Relaxed structures from a DFT study of these cases:
- tricarbonyl(cycloheptatriene)molybdenum adsorbed on a full inhibitor layer of (dimethylamino)trimethylsilane (bound by SiMe3(NMe2) → SiC5H14N* + ½ H2; 2.0 per nm²) on bare Mo(110)
- the reaction Mo(cht)(CO)3 → Mo(cht)(CO)3* (between the inhibitors; Mo(cht)(CO)3 = tricarbonyl(cycloheptatriene)molybdenum) at a full inhibitor layer of (dimethylamino)trimethylsilane (bound by SiMe3(NMe2) → SiC5H14N* + ½ H2; 2.0 per nm²) on bare Mo(110)
- tricarbonyl(cycloheptatriene)molybdenum adsorbed on a full inhibitor layer of (dimethylamino)trimethylsilane (bound by SiMe3(NMe2) → SiC5H14N* + ½ H2; 2.0 per nm²), less one molecule per cell, on bare Mo(110)
- the reaction Mo(cht)(CO)3 → Mo(cht)(CO)2* + CO* (Mo(cht)(CO)3 = tricarbonyl(cycloheptatriene)molybdenum) at a full inhibitor layer of (dimethylamino)trimethylsilane (bound by SiMe3(NMe2) → SiC5H14N* + ½ H2; 2.0 per nm²), less one molecule per cell, on bare Mo(110)

They can include metastable forms and reference structures, such as a clean host or a free molecule. Learned potentials proposed many of the starting structures, and made any amorphous part.

A slab (C25H50Mo89N3O3Si3), relaxed in r2SCAN+rVV10 with the first 44 atoms held:
173
Lattice="12.9631 0 0 -6.1003 11.8623 0 0 0 30" pbc="T T F"
Mo 6.482 0 6
Mo 9.15 0.539 6
Mo 11.819 1.078 6
Mo 1.525 1.618 6
Mo 4.194 2.157 6
Mo 6.863 2.696 6
Mo 9.532 3.235 6
Mo -0.762 3.774 6
Mo 1.906 4.314 6
Mo 4.575 4.853 6
Mo 7.244 5.392 6
Mo -3.05 5.931 6
Mo -0.381 6.47 6
Mo 2.288 7.01 6
Mo 4.957 7.549 6
Mo 7.625 8.088 6
Mo -2.669 8.627 6
Mo 0 9.166 6
Mo 2.669 9.706 6
Mo 5.338 10.245 6
Mo -4.957 10.784 6
Mo -2.288 11.323 6
Mo 0 0 8.223
Mo 2.669 0.539 8.223
Mo 5.338 1.078 8.223
Mo 8.007 1.618 8.223
Mo 10.676 2.157 8.223
Mo 0.381 2.696 8.223
Mo 3.05 3.235 8.223
Mo 5.719 3.774 8.223
Mo 8.388 4.314 8.223
Mo -1.906 4.853 8.223
Mo 0.763 5.392 8.223
Mo 3.431 5.931 8.223
Mo 6.1 6.47 8.223
Mo 8.769 7.01 8.223
Mo -1.525 7.549 8.223
Mo 1.144 8.088 8.223
Mo 3.813 8.627 8.223
Mo 6.482 9.166 8.223
Mo -3.813 9.706 8.223
Mo -1.144 10.245 8.223
Mo 1.525 10.784 8.223
Mo 4.194 11.323 8.223
Mo -0.758 3.758 10.425
Mo 4.959 7.545 10.447
Mo 7.607 8.102 10.44
Mo 6.475 0.003 10.452
Mo 9.146 0.532 10.466
Mo 11.82 1.082 10.455
Mo 1.531 1.621 10.468
Mo 4.191 2.137 10.463
Mo 6.878 2.708 10.475
Mo 9.543 3.244 10.467
Mo 1.896 4.306 10.463
Mo 4.569 4.839 10.451
Mo 7.243 5.396 10.47
Mo 9.906 5.915 10.47
Mo -0.386 6.458 10.475
Mo 2.299 7.027 10.457
Mo -2.676 8.62 10.466
Mo 0.002 9.177 10.456
Mo 2.671 9.714 10.466
Mo 5.332 10.227 10.466
Mo -4.948 10.798 10.473
Mo -2.282 11.317 10.451
Mo 12.947 0.023 12.585
Mo 5.339 1.071 12.593
Mo 8.015 1.64 12.568
Mo 10.709 2.223 12.576
Mo 3.019 3.279 12.619
Mo 5.686 3.774 12.581
Mo -1.962 4.898 12.628
Mo 0.775 5.415 12.573
Mo 3.447 5.944 12.575
Mo 6.125 6.438 12.563
Mo 8.759 6.991 12.58
Mo -1.479 7.578 12.631
Mo 1.151 8.095 12.587
Mo 6.484 9.163 12.578
Mo -3.801 9.704 12.579
Mo -1.113 10.219 12.566
Mo 4.159 11.384 12.599
Mo 2.683 0.509 12.689
Mo 0.403 2.686 12.659
Mo 3.814 8.588 12.7
Mo 1.557 10.744 12.676
Mo 8.348 4.242 12.778
C -2.615 6.428 14.328
H -3.591 7.037 14.491
C 1.551 3.127 14.583
C 2.711 11.245 14.575
H 2.652 3.383 14.685
H 3.793 11.59 14.651
H -1.873 7.144 14.776
H 6.06 8.398 14.944
H 6.483 11.854 14.917
H 8.296 0.222 15.067
H 4.892 0.363 15.082
N 2.78 0.5 15.098
H 1.098 3.996 15.084
N 3.954 8.609 15.074
N 8.465 4.324 15.198
H 0.79 8.198 15.239
H 5.487 10.071 15.178
H -4.418 10.547 15.237
H 4.265 2.016 15.313
H 9.308 2.382 15.346
H 6.366 4.496 15.334
H 4.541 6.59 15.273
H 2.791 6.847 15.337
H -2.654 10.369 15.283
H 7.537 2.451 15.449
H -1.343 3.345 15.372
H 7.228 6.037 15.425
C 5.316 9.034 15.462
C 4.104 0.967 15.566
C 3.754 7.257 15.645
C -3.494 10.988 15.619
Si 1.461 1.612 15.662
C 8.466 2.951 15.745
C 7.255 4.99 15.735
Si 9.98 5.207 15.684
Si 2.719 9.778 15.718
C -0.108 0.599 15.794
H 12.001 1.251 15.986
C 1.113 8.879 16.035
C -1.615 4.039 16.169
H 0.311 9.615 16.153
H -0.731 4.649 16.384
H 5.485 8.917 16.538
H 6.852 11.77 16.639
H 4.205 0.839 16.653
O 4.236 4.311 16.678
H 3.811 7.278 16.742
H -3.515 10.976 16.719
H 8.523 2.959 16.846
H 7.223 4.936 16.832
H 1.195 8.306 16.966
H 11.093 3.487 17.079
H 8.863 6.965 17.109
C 9.6 6.173 17.25
C 3.305 10.34 17.417
H 4.2 10.964 17.365
C 1.806 2.06 17.459
H 2.697 2.676 17.569
H -2.436 6.637 17.601
C 4.518 4.696 17.733
H 0.958 2.637 17.842
H 2.511 10.94 17.875
H 1.907 1.172 18.09
H 9.239 5.523 18.053
H 3.504 9.504 18.093
O 6.51 7.74 18.455
H 7.242 3.169 18.84
C 5.951 6.808 18.857
H 5.46 1.669 19.24
O 2.505 7.167 19.417
C 3.403 6.44 19.496
Mo 4.971 5.261 19.56
C 6.605 3.4 19.686
H 3.36 2.552 19.865
C 5.566 2.374 20.065
H 7.921 4.963 20.22
C 4.227 3.019 20.318
C 6.998 4.456 20.486
H 5.892 1.791 20.937
C 3.975 3.975 21.283
H 2.936 4.166 21.53
C 6.259 5.079 21.541
C 4.912 4.869 21.892
H 6.759 5.89 22.055
H 4.51 5.537 22.644

A slab (C25H50Mo89N3O3Si3), relaxed in r2SCAN+rVV10 with the first 44 atoms held:
173
Lattice="12.9631 0 0 -6.1003 11.8623 0 0 0 30" pbc="T T F"
Mo 6.482 0 6
Mo 9.15 0.539 6
Mo 11.819 1.078 6
Mo 1.525 1.618 6
Mo 4.194 2.157 6
Mo 6.863 2.696 6
Mo 9.532 3.235 6
Mo -0.762 3.774 6
Mo 1.906 4.314 6
Mo 4.575 4.853 6
Mo 7.244 5.392 6
Mo -3.05 5.931 6
Mo -0.381 6.47 6
Mo 2.288 7.01 6
Mo 4.957 7.549 6
Mo 7.625 8.088 6
Mo -2.669 8.627 6
Mo 0 9.166 6
Mo 2.669 9.706 6
Mo 5.338 10.245 6
Mo -4.957 10.784 6
Mo -2.288 11.323 6
Mo 0 0 8.223
Mo 2.669 0.539 8.223
Mo 5.338 1.078 8.223
Mo 8.007 1.618 8.223
Mo 10.676 2.157 8.223
Mo 0.381 2.696 8.223
Mo 3.05 3.235 8.223
Mo 5.719 3.774 8.223
Mo 8.388 4.314 8.223
Mo -1.906 4.853 8.223
Mo 0.763 5.392 8.223
Mo 3.431 5.931 8.223
Mo 6.1 6.47 8.223
Mo 8.769 7.01 8.223
Mo -1.525 7.549 8.223
Mo 1.144 8.088 8.223
Mo 3.813 8.627 8.223
Mo 6.482 9.166 8.223
Mo -3.813 9.706 8.223
Mo -1.144 10.245 8.223
Mo 1.525 10.784 8.223
Mo 4.194 11.323 8.223
Mo -0.759 3.758 10.425
Mo 4.959 7.543 10.447
Mo 7.606 8.101 10.44
Mo 6.476 0.003 10.453
Mo 9.147 0.533 10.465
Mo 11.822 1.083 10.455
Mo 1.531 1.622 10.469
Mo 4.192 2.137 10.463
Mo 6.879 2.708 10.475
Mo 9.542 3.243 10.468
Mo 1.897 4.306 10.464
Mo 4.57 4.84 10.451
Mo 7.243 5.395 10.471
Mo 9.906 5.915 10.471
Mo -0.386 6.457 10.475
Mo 2.298 7.028 10.456
Mo -2.677 8.619 10.466
Mo 0.001 9.177 10.454
Mo 2.672 9.713 10.465
Mo 5.333 10.226 10.464
Mo -4.947 10.798 10.473
Mo -2.283 11.318 10.451
Mo 12.948 0.023 12.585
Mo 5.339 1.071 12.593
Mo 8.019 1.638 12.573
Mo 10.712 2.226 12.578
Mo 3.02 3.28 12.621
Mo 5.689 3.772 12.581
Mo -1.963 4.897 12.628
Mo 0.774 5.416 12.573
Mo 3.447 5.946 12.577
Mo 6.124 6.44 12.567
Mo 8.756 6.988 12.58
Mo -1.478 7.579 12.631
Mo 1.151 8.098 12.586
Mo 6.483 9.161 12.576
Mo -3.802 9.703 12.578
Mo -1.115 10.218 12.564
Mo 4.162 11.385 12.593
Mo 2.683 0.509 12.687
Mo 0.406 2.687 12.661
Mo 3.811 8.593 12.705
Mo 1.552 10.744 12.67
Mo 8.345 4.238 12.785
C -2.616 6.426 14.323
H -3.591 7.036 14.487
C 1.556 3.118 14.588
C 2.703 11.288 14.555
H 3.789 11.623 14.632
H 2.658 3.371 14.686
H -1.872 7.144 14.77
H 12.567 0.01 14.913
H 8.298 0.271 15.046
H 6.042 8.417 14.972
H 4.899 0.362 15.061
N 2.786 0.49 15.094
H 1.107 3.987 15.091
N 3.937 8.649 15.081
N 8.458 4.334 15.21
H 5.484 10.097 15.181
H -4.412 10.538 15.234
H 4.267 2.01 15.317
H 4.511 6.631 15.299
H 0.775 8.247 15.256
H -2.648 10.358 15.273
H 9.295 2.391 15.372
H -1.357 3.334 15.369
H 6.358 4.511 15.36
H 7.224 6.052 15.433
H 2.762 6.896 15.351
H 7.525 2.466 15.481
C 5.3 9.065 15.476
C 4.111 0.957 15.557
C -3.486 10.978 15.613
Si 1.468 1.601 15.664
Si 9.981 5.21 15.684
C 3.725 7.304 15.661
Si 2.705 9.83 15.712
C -0.105 0.596 15.798
C 8.457 2.966 15.77
C 7.252 5.007 15.751
H 12.013 1.254 16.012
C 1.095 8.942 16.041
H 0.295 9.684 16.137
C -1.619 4.034 16.164
H -0.729 4.638 16.37
H 4.221 0.813 16.642
O 4.043 4.411 16.63
H 5.459 8.958 16.555
H 6.858 11.752 16.629
H -3.503 10.964 16.713
H 7.23 4.962 16.848
H 3.776 7.334 16.759
H 8.52 2.985 16.87
H 1.168 8.391 16.984
H 11.091 3.489 17.079
H 8.89 6.986 17.101
C 9.625 6.193 17.244
H 4.188 11.039 17.341
C 3.293 10.415 17.402
C 1.823 2.029 17.464
H 2.736 2.608 17.586
H -2.404 6.657 17.574
C 4.365 4.754 17.687
H 0.996 2.636 17.847
H 2.499 11.021 17.851
H 1.885 1.133 18.09
H 9.272 5.559 18.064
H 3.492 9.589 18.091
O 6.599 7.597 18.332
H 6.738 2.834 18.52
C 6.016 6.691 18.76
H 4.801 1.621 19.114
C 6.248 3.14 19.438
Mo 4.946 5.229 19.504
C 3.524 6.586 19.579
O 2.715 7.414 19.583
H 7.861 4.45 19.83
C 5.111 2.278 19.927
H 2.952 2.798 19.989
C 6.902 4.095 20.195
C 3.927 3.115 20.339
H 5.439 1.63 20.75
C 3.947 4.082 21.324
C 6.39 4.807 21.326
H 2.986 4.433 21.688
C 5.076 4.8 21.831
H 7.069 5.516 21.785
H 4.872 5.506 22.627

A slab (C25H50Mo89N3O3Si3), relaxed in r2SCAN+rVV10 with the first 44 atoms held:
173
Lattice="12.9631 0 0 -6.1003 11.8623 0 0 0 30" pbc="T T F"
Mo 6.482 0 6
Mo 9.15 0.539 6
Mo 11.819 1.078 6
Mo 1.525 1.618 6
Mo 4.194 2.157 6
Mo 6.863 2.696 6
Mo 9.532 3.235 6
Mo -0.762 3.774 6
Mo 1.906 4.314 6
Mo 4.575 4.853 6
Mo 7.244 5.392 6
Mo -3.05 5.931 6
Mo -0.381 6.47 6
Mo 2.288 7.01 6
Mo 4.957 7.549 6
Mo 7.625 8.088 6
Mo -2.669 8.627 6
Mo 0 9.166 6
Mo 2.669 9.706 6
Mo 5.338 10.245 6
Mo -4.957 10.784 6
Mo -2.288 11.323 6
Mo 0 0 8.223
Mo 2.669 0.539 8.223
Mo 5.338 1.078 8.223
Mo 8.007 1.618 8.223
Mo 10.676 2.157 8.223
Mo 0.381 2.696 8.223
Mo 3.05 3.235 8.223
Mo 5.719 3.774 8.223
Mo 8.388 4.314 8.223
Mo -1.906 4.853 8.223
Mo 0.763 5.392 8.223
Mo 3.431 5.931 8.223
Mo 6.1 6.47 8.223
Mo 8.769 7.01 8.223
Mo -1.525 7.549 8.223
Mo 1.144 8.088 8.223
Mo 3.813 8.627 8.223
Mo 6.482 9.166 8.223
Mo -3.813 9.706 8.223
Mo -1.144 10.245 8.223
Mo 1.525 10.784 8.223
Mo 4.194 11.323 8.223
Mo 4.242 2.132 10.412
Mo 2.264 7.02 10.435
Mo -2.679 8.631 10.443
Mo 5.353 10.258 10.428
Mo -4.96 10.798 10.448
Mo 0.4 11.836 10.443
Mo 9.153 0.532 10.455
Mo 11.823 1.098 10.451
Mo 1.536 1.622 10.471
Mo 6.868 2.705 10.482
Mo 9.528 3.233 10.457
Mo -0.741 3.777 10.458
Mo 1.903 4.329 10.456
Mo 4.57 4.854 10.491
Mo 7.237 5.369 10.457
Mo 9.89 5.927 10.471
Mo -0.398 6.486 10.452
Mo 4.946 7.54 10.462
Mo 7.635 8.105 10.459
Mo -0.024 9.153 10.481
Mo 2.671 9.699 10.464
Mo -2.279 11.294 10.468
Mo 8.754 7.049 12.537
Mo 3.808 8.632 12.517
Mo 12.946 0.023 12.638
Mo 2.604 0.551 12.575
Mo 5.328 1.039 12.642
Mo 8.047 1.606 12.575
Mo 10.74 2.231 12.588
Mo 3.14 3.133 12.614
Mo -1.967 4.886 12.573
Mo 0.817 5.418 12.606
Mo 6.128 6.594 12.641
Mo 6.465 9.285 12.579
Mo -1.17 10.204 12.576
Mo 1.51 10.749 12.602
Mo 4.173 11.411 12.589
Mo 0.368 2.721 12.688
Mo 3.401 5.898 12.704
Mo -1.481 7.489 12.653
Mo 1.136 8.094 12.673
Mo -3.842 9.679 12.717
Mo 5.785 3.856 12.765
Mo 8.405 4.238 12.803
C 2.205 4.32 14.073
C 4.774 2.588 14.21
O 0.877 4.167 14.323
C 4.993 5.77 14.304
C 2.493 11.74 14.358
C 1.066 0.647 14.527
H 8.216 0.897 14.632
O 5.131 1.391 14.646
C -1.602 5.819 14.574
H 3.613 11.813 14.562
H 2.176 0.833 14.65
O 5.737 6.749 14.726
H 3.831 8.909 14.79
H 6.07 9.147 14.792
H -0.568 5.743 14.938
H -1.967 6.819 14.882
H 0.666 1.536 15.036
H 3.055 7.304 15.014
H 11.177 2.19 15.125
Mo 3.964 4.255 15.109
H 8.209 6.289 15.148
N -3.89 9.883 15.126
N 1.755 8.96 15.216
H -1.793 9.769 15.191
N 8.802 4.281 15.253
H -2.426 11.418 15.281
H 7.923 8.141 15.434
C 3.077 8.336 15.364
H 5.299 10.602 15.424
H 6.931 5.165 15.539
H -3.286 7.911 15.512
C 6.164 9.952 15.541
H 7.283 2.855 15.61
H 0.734 7.166 15.616
C -2.597 10.393 15.607
Si -5.241 10.986 15.585
Si 10.524 4.593 15.703
C 7.972 5.399 15.721
H 8.941 2.227 15.752
C -4.106 8.579 15.773
Si 1.873 10.681 15.773
H -0.48 11.519 15.802
C 11.38 2.94 15.903
H -0.505 3.104 15.911
H -0.227 8.623 15.851
C 8.298 3.079 15.951
C 0.763 8.192 15.987
H 3.44 8.343 16.401
H 2.174 6.118 16.493
H 6.079 9.419 16.497
C 0.293 11.288 16.523
H -2.535 10.348 16.703
C 2.68 5.209 16.789
H 8.112 5.599 16.793
H 5.353 2.287 16.851
H 11.093 2.5 16.865
H -4.128 8.674 16.87
H 6.632 0.362 17.037
C 4.533 2.981 16.99
H 8.274 3.247 17.04
H 3.337 1.244 17.076
H 0.731 4.436 17.116
C 4.052 5.41 17.102
H 4.49 6.404 17.084
H 1.001 8.166 17.062
H 4.082 10.464 17.055
C 3.261 2.322 17.188
C 4.93 4.323 17.221
C 3.052 10.76 17.238
H 5.988 4.524 17.338
H -0.082 10.593 17.277
C -2.401 5.319 17.444
C -5.118 11.356 17.426
C 2.044 2.833 17.467
C 1.734 4.283 17.529
H -2.753 6.351 17.488
H 1.215 2.148 17.6
H 3.062 11.798 17.586
H 0.093 0.065 17.715
H 1.853 0.066 17.738
H -1.359 5.317 17.778
H -5.143 10.43 18.007
H 2.671 10.154 18.066
H 9.991 4.733 18.171
H 1.666 4.61 18.578

A slab (C20H36Mo89N2O3Si2), relaxed in r2SCAN+rVV10 with the first 44 atoms held:
152
Lattice="12.9631 0 0 -6.1003 11.8623 0 0 0 25" pbc="T T F"
Mo 6.482 0 6
Mo 9.15 0.539 6
Mo 11.819 1.078 6
Mo 1.525 1.618 6
Mo 4.194 2.157 6
Mo 6.863 2.696 6
Mo 9.532 3.235 6
Mo -0.762 3.774 6
Mo 1.906 4.314 6
Mo 4.575 4.853 6
Mo 7.244 5.392 6
Mo -3.05 5.931 6
Mo -0.381 6.47 6
Mo 2.288 7.01 6
Mo 4.957 7.549 6
Mo 7.625 8.088 6
Mo -2.669 8.627 6
Mo 0 9.166 6
Mo 2.669 9.706 6
Mo 5.338 10.245 6
Mo -4.957 10.784 6
Mo -2.288 11.323 6
Mo 0 0 8.223
Mo 2.669 0.539 8.223
Mo 5.338 1.078 8.223
Mo 8.007 1.618 8.223
Mo 10.676 2.157 8.223
Mo 0.381 2.696 8.223
Mo 3.05 3.235 8.223
Mo 5.719 3.774 8.223
Mo 8.388 4.314 8.223
Mo -1.906 4.853 8.223
Mo 0.763 5.392 8.223
Mo 3.431 5.931 8.223
Mo 6.1 6.47 8.223
Mo 8.769 7.01 8.223
Mo -1.525 7.549 8.223
Mo 1.144 8.088 8.223
Mo 3.813 8.627 8.223
Mo 6.482 9.166 8.223
Mo -3.813 9.706 8.223
Mo -1.144 10.245 8.223
Mo 1.525 10.784 8.223
Mo 4.194 11.323 8.223
Mo 6.462 0.03 10.44
Mo 1.521 1.626 10.449
Mo -0.743 3.769 10.441
Mo 4.581 4.839 10.436
Mo 4.988 7.53 10.433
Mo 7.627 8.086 10.4
Mo -0.041 9.187 10.403
Mo 5.335 10.216 10.441
Mo -2.31 11.326 10.436
Mo 9.12 0.552 10.455
Mo 11.798 1.069 10.489
Mo 4.183 2.137 10.45
Mo 6.867 2.725 10.463
Mo 9.54 3.222 10.505
Mo 1.903 4.334 10.498
Mo 7.265 5.39 10.467
Mo 9.909 5.914 10.472
Mo -0.377 6.481 10.494
Mo 2.3 7.016 10.467
Mo -2.683 8.611 10.462
Mo 2.666 9.726 10.481
Mo -4.957 10.787 10.479
Mo 5.317 1.095 12.544
Mo 6.116 6.482 12.527
Mo 0.097 0.084 12.572
Mo 10.702 2.18 12.629
Mo 0.382 2.69 12.65
Mo 3.04 3.252 12.577
Mo 5.696 3.774 12.573
Mo -1.919 4.827 12.608
Mo 8.832 6.969 12.61
Mo -1.508 7.588 12.644
Mo 1.077 8.192 12.626
Mo -3.782 9.696 12.573
Mo -1.198 10.23 12.552
Mo 1.379 10.818 12.612
Mo 2.645 0.532 12.746
Mo 8.002 1.622 12.661
Mo 0.797 5.376 12.714
Mo 3.48 5.978 12.669
Mo 3.873 8.565 12.679
Mo 6.515 9.161 12.69
Mo 4.268 11.234 12.729
Mo 8.288 4.278 12.768
C 2.422 7.514 13.961
C 2.631 11.669 14.013
O 9.54 0.928 14.168
C 4.997 9.863 14.152
C -2.63 6.39 14.324
O 2.313 6.23 14.42
C 1.529 3.343 14.489
H -2.004 5.434 14.517
H 2.643 3.579 14.584
O 6.149 9.573 14.725
H -1.945 7.164 14.775
Mo 2.959 9.624 14.877
H 1.107 4.228 14.998
H 12.381 0.332 15.141
N 2.647 0.647 15.133
H 4.739 0.356 15.185
N 8.187 4.525 15.201
H 4.237 2.044 15.348
H 6.233 3.725 15.266
H 6.29 5.497 15.254
H -4.735 10.815 15.348
H -2.994 10.465 15.378
H 8.174 2.439 15.476
H 9.784 3.161 15.515
H 7.197 7.672 15.492
C 3.99 1.021 15.635
Si 1.403 1.879 15.642
C 6.778 4.603 15.643
Si 9.107 6.022 15.685
C -3.767 11.175 15.7
C 8.747 3.302 15.821
H 0.012 10.437 15.829
C -0.259 1.054 15.896
H 11.938 1.836 15.921
H 0.512 8.146 15.98
C 7.975 7.402 16.205
H 8.591 8.298 16.341
C 0.97 10.182 16.268
C 1.259 8.835 16.367
H 9.745 0.366 16.467
H 2.509 7.141 16.624
H 7.413 0.373 16.658
H 4.043 0.923 16.728
H 6.706 4.6 16.742
C 2.501 8.222 16.693
C 3.191 11.263 16.659
C 4.078 10.215 16.836
H 5.136 10.44 16.769
H -3.77 11.208 16.8
H -0.26 0.546 16.867
H 8.686 3.347 16.916
H 4.614 8.15 16.926
C 3.767 8.824 16.86
H -2.08 4.845 17.023
C 1.718 11.275 16.984
C -2.837 5.609 17.211
H 7.516 7.169 17.171
C 1.874 2.477 17.365
H 2.786 3.076 17.37
H -2.316 6.52 17.523
H 1.064 3.112 17.737
H 1.995 1.658 18.08
H 9.512 5.282 18.054
H 1.554 11.209 18.07

A slab (C20H36Mo89N2O3Si2), relaxed in r2SCAN+rVV10 with the first 44 atoms held:
152
Lattice="12.9631 0 0 -6.1003 11.8623 0 0 0 25" pbc="T T F"
Mo 6.482 0 6
Mo 9.15 0.539 6
Mo 11.819 1.078 6
Mo 1.525 1.618 6
Mo 4.194 2.157 6
Mo 6.863 2.696 6
Mo 9.532 3.235 6
Mo -0.762 3.774 6
Mo 1.906 4.314 6
Mo 4.575 4.853 6
Mo 7.244 5.392 6
Mo -3.05 5.931 6
Mo -0.381 6.47 6
Mo 2.288 7.01 6
Mo 4.957 7.549 6
Mo 7.625 8.088 6
Mo -2.669 8.627 6
Mo 0 9.166 6
Mo 2.669 9.706 6
Mo 5.338 10.245 6
Mo -4.957 10.784 6
Mo -2.288 11.323 6
Mo 0 0 8.223
Mo 2.669 0.539 8.223
Mo 5.338 1.078 8.223
Mo 8.007 1.618 8.223
Mo 10.676 2.157 8.223
Mo 0.381 2.696 8.223
Mo 3.05 3.235 8.223
Mo 5.719 3.774 8.223
Mo 8.388 4.314 8.223
Mo -1.906 4.853 8.223
Mo 0.763 5.392 8.223
Mo 3.431 5.931 8.223
Mo 6.1 6.47 8.223
Mo 8.769 7.01 8.223
Mo -1.525 7.549 8.223
Mo 1.144 8.088 8.223
Mo 3.813 8.627 8.223
Mo 6.482 9.166 8.223
Mo -3.813 9.706 8.223
Mo -1.144 10.245 8.223
Mo 1.525 10.784 8.223
Mo 4.194 11.323 8.223
Mo 6.447 0.034 10.423
Mo -0.742 3.767 10.405
Mo 4.981 7.512 10.422
Mo 7.602 8.098 10.445
Mo -0.023 9.184 10.43
Mo 2.632 9.744 10.406
Mo -2.303 11.322 10.449
Mo 9.135 0.548 10.472
Mo 11.813 1.069 10.453
Mo 1.521 1.611 10.467
Mo 4.171 2.137 10.472
Mo 6.877 2.723 10.479
Mo 9.557 3.251 10.471
Mo 1.918 4.328 10.524
Mo 4.593 4.824 10.468
Mo 7.287 5.379 10.459
Mo 9.909 5.917 10.45
Mo -0.356 6.471 10.486
Mo 2.297 7.036 10.458
Mo -2.672 8.621 10.453
Mo 5.333 10.258 10.454
Mo -4.964 10.778 10.48
Mo 8.006 1.66 12.531
Mo 3.849 8.666 12.522
Mo 5.321 1.06 12.558
Mo 10.704 2.168 12.565
Mo 5.726 3.791 12.583
Mo -1.887 4.843 12.593
Mo 0.754 5.434 12.643
Mo 6.104 6.473 12.616
Mo 8.858 6.973 12.568
Mo -1.433 7.604 12.593
Mo -3.82 9.652 12.598
Mo -1.121 10.224 12.551
Mo 1.467 10.785 12.596
Mo 6.792 11.801 12.596
Mo 2.679 0.481 12.704
Mo 0.362 2.65 12.654
Mo 2.968 3.192 12.652
Mo 1.159 8.139 12.683
Mo 6.54 9.117 12.701
Mo 4.172 11.372 12.675
Mo 8.453 4.326 12.837
Mo 3.525 5.915 12.841
C 2.531 9.501 14.014
C 4.74 7.572 14.106
C 9.726 5.676 14.338
O 2.718 10.82 14.313
C 3.792 4.734 14.396
O 6.042 7.682 14.417
H -2.089 5.644 14.468
H -3.469 6.775 14.55
C 1.358 2.865 14.608
H 2.463 2.968 14.719
H 7.714 1.412 14.822
H 6.001 3.047 14.826
H 6.336 11.513 14.904
Mo 2.854 7.714 14.954
N 2.656 0.308 15.107
H 0.986 3.754 15.141
H -4.487 10.317 15.145
H 4.771 0.258 15.16
H 9.4 1.865 15.233
N 8.025 3.487 15.15
H -2.714 10.193 15.241
H 6.331 4.733 15.343
C 8.353 2.086 15.435
H 4.069 1.866 15.469
C 6.616 3.695 15.481
O 3.973 4.253 15.473
C 3.946 0.799 15.649
C -3.586 10.773 15.568
Si 1.272 1.348 15.67
C 12.694 0.295 15.765
Si 9.129 4.735 15.812
H 11.828 0.943 15.928
H 11.187 3.378 15.925
H 0.338 9.319 15.89
H 0.028 6.986 15.988
H 7.476 6.478 16.394
C 0.955 7.378 16.398
C 1.131 8.75 16.366
H 4.305 9.882 16.44
H 8.12 1.822 16.477
H 6.377 3.391 16.51
C 3.571 9.108 16.641
H 6.677 11.482 16.624
H 4.008 0.615 16.73
C 10.568 3.904 16.659
H 1.645 5.365 16.665
C 1.945 6.406 16.702
H -3.642 10.715 16.665
H 2.06 10.594 16.822
H 5.14 7.693 16.93
C 4.063 7.833 16.95
C 8.189 5.868 16.957
C 3.315 6.639 17.011
H -1.768 4.669 17.128
H 3.9 5.738 17.131
C 2.193 9.545 17.086
C 1.605 1.859 17.448
H 10.264 3.198 17.435
H 8.898 6.547 17.438
H 2.451 2.546 17.521
H 7.646 5.338 17.743
H 0.723 2.386 17.827
H 1.785 1.012 18.115
H 2.085 9.461 18.176
